Relaxed structures: Fm-3m SrSe(100) on Fm-3m Mg2Si(110)

3 cells of SrSe(100) on 2 of Mg2Si(110), with [011] along [1-10]; the film is strained by +1.1% and −4.7% in the plane and +0.7% along its normal. The learned potential PET-MAD placed the film on the substrate, for up to three pairs of terminations. DFT then relaxed up to 6 Å on each side of the interface, with the rest of the substrate held and the rest of the film rigid, and the same atoms of each slab alone.

The interface (40 Mg, 18 Se, 20 Si and 18 Sr atoms), relaxed in r2SCAN+rVV10:
96
Lattice="4.4702 0 0 0 12.6436 0 0 0 51.84" pbc="T T F"
Si 2.233 3.16 6.588
Si 2.233 9.482 6.588
Mg 4.47 1.705 6.702
Mg 4.47 4.61 6.708
Mg 4.47 8.026 6.702
Mg 4.47 10.932 6.708
Si 0.001 0.001 8.804
Mg 2.236 1.607 8.825
Mg 2.237 4.716 8.826
Si 0.001 6.322 8.804
Mg 2.236 7.928 8.825
Mg 2.237 11.038 8.826
Mg 0 1.58 11.078
Si 2.235 3.161 11.078
Mg 0 4.741 11.078
Mg 0 7.902 11.078
Si 2.235 9.483 11.078
Mg 0 11.063 11.078
Si 0 0 13.313
Mg 2.235 1.58 13.313
Mg 2.235 4.741 13.313
Si 0 6.322 13.313
Mg 2.235 7.902 13.313
Mg 2.235 11.063 13.313
Mg 0 1.58 15.548
Si 2.235 3.161 15.548
Mg 0 4.741 15.548
Mg 0 7.902 15.548
Si 2.235 9.483 15.548
Mg 0 11.063 15.548
Si 0 0 17.783
Mg 2.235 1.58 17.783
Mg 2.235 4.741 17.783
Si 0 6.322 17.783
Mg 2.235 7.902 17.783
Mg 2.235 11.063 17.783
Mg 0 1.58 20.018
Si 2.235 3.161 20.018
Mg 0 4.741 20.018
Mg 0 7.902 20.018
Si 2.235 9.483 20.018
Mg 0 11.063 20.018
Mg 2.233 1.544 22.222
Mg 2.233 4.777 22.222
Si 4.468 6.36 22.221
Si 4.468 12.604 22.221
Mg 2.233 7.916 22.299
Mg 2.233 11.048 22.299
Mg 4.467 1.583 24.392
Si 2.232 3.16 24.427
Mg 4.467 4.737 24.392
Mg 4.467 11.075 24.55
Mg 4.467 7.888 24.55
Si 2.232 9.481 24.709
Si 4.466 0.114 26.598
Mg 2.231 1.614 26.624
Mg 2.231 4.705 26.623
Si 4.466 6.205 26.599
Mg 2.231 7.65 26.859
Mg 2.231 11.311 26.86
Se 2.229 3.156 29.098
Sr 4.464 0.974 29.528
Sr 4.464 5.336 29.529
Sr 4.464 9.475 29.632
Se 2.229 7.454 29.697
Se 2.229 11.498 29.696
Se 4.462 1.069 32.681
Sr 2.227 3.152 32.683
Se 4.462 5.236 32.681
Sr 2.227 7.376 32.743
Sr 2.227 11.572 32.742
Se 4.462 9.474 32.759
Sr 4.462 1.044 35.848
Se 2.226 3.152 35.848
Sr 4.462 5.259 35.848
Se 2.226 7.366 35.848
Sr 4.462 9.473 35.848
Se 2.226 11.581 35.848
Se 4.462 1.044 38.996
Sr 2.226 3.152 38.996
Se 4.462 5.259 38.996
Sr 2.226 7.366 38.996
Se 4.462 9.473 38.996
Sr 2.226 11.581 38.996
Sr 4.465 1.049 42.145
Se 2.228 3.156 42.118
Sr 4.465 5.263 42.145
Se 2.228 7.37 42.118
Sr 4.465 9.478 42.145
Se 2.228 11.585 42.118
Sr 2.228 3.157 45.199
Sr 2.228 7.372 45.199
Sr 2.228 11.586 45.199
Se 4.463 1.05 45.282
Se 4.463 5.265 45.282
Se 4.463 9.479 45.282

The strained slab of Fm-3m SrSe(100) alone (18 Se and 18 Sr atoms), relaxed in r2SCAN+rVV10:
36
Lattice="4.4702 0 0 0 12.6436 0 0 0 28.8" pbc="T T F"
Se 2.223 3.144 6.543
Se 2.223 7.358 6.542
Se 2.223 11.573 6.543
Sr 4.459 1.035 6.623
Sr 4.459 5.252 6.623
Sr 4.458 9.464 6.627
Se 4.457 1.035 9.702
Sr 2.222 3.141 9.673
Se 4.457 5.249 9.702
Sr 2.222 7.355 9.678
Se 4.457 9.463 9.705
Sr 2.222 11.571 9.677
Sr 4.457 1.031 12.824
Se 2.222 3.138 12.824
Sr 4.457 5.245 12.824
Se 2.222 7.353 12.824
Sr 4.457 9.46 12.824
Se 2.222 11.567 12.824
Se 4.457 1.031 15.972
Sr 2.222 3.138 15.972
Se 4.457 5.245 15.972
Sr 2.222 7.353 15.972
Se 4.457 9.46 15.972
Sr 2.222 11.567 15.972
Sr 4.461 1.035 19.12
Se 2.223 3.142 19.094
Sr 4.461 5.25 19.12
Se 2.223 7.357 19.094
Sr 4.461 9.464 19.12
Se 2.223 11.571 19.094
Sr 2.224 3.144 22.174
Sr 2.224 7.358 22.174
Sr 2.224 11.573 22.174
Se 4.458 1.037 22.258
Se 4.458 5.251 22.258
Se 4.458 9.466 22.258
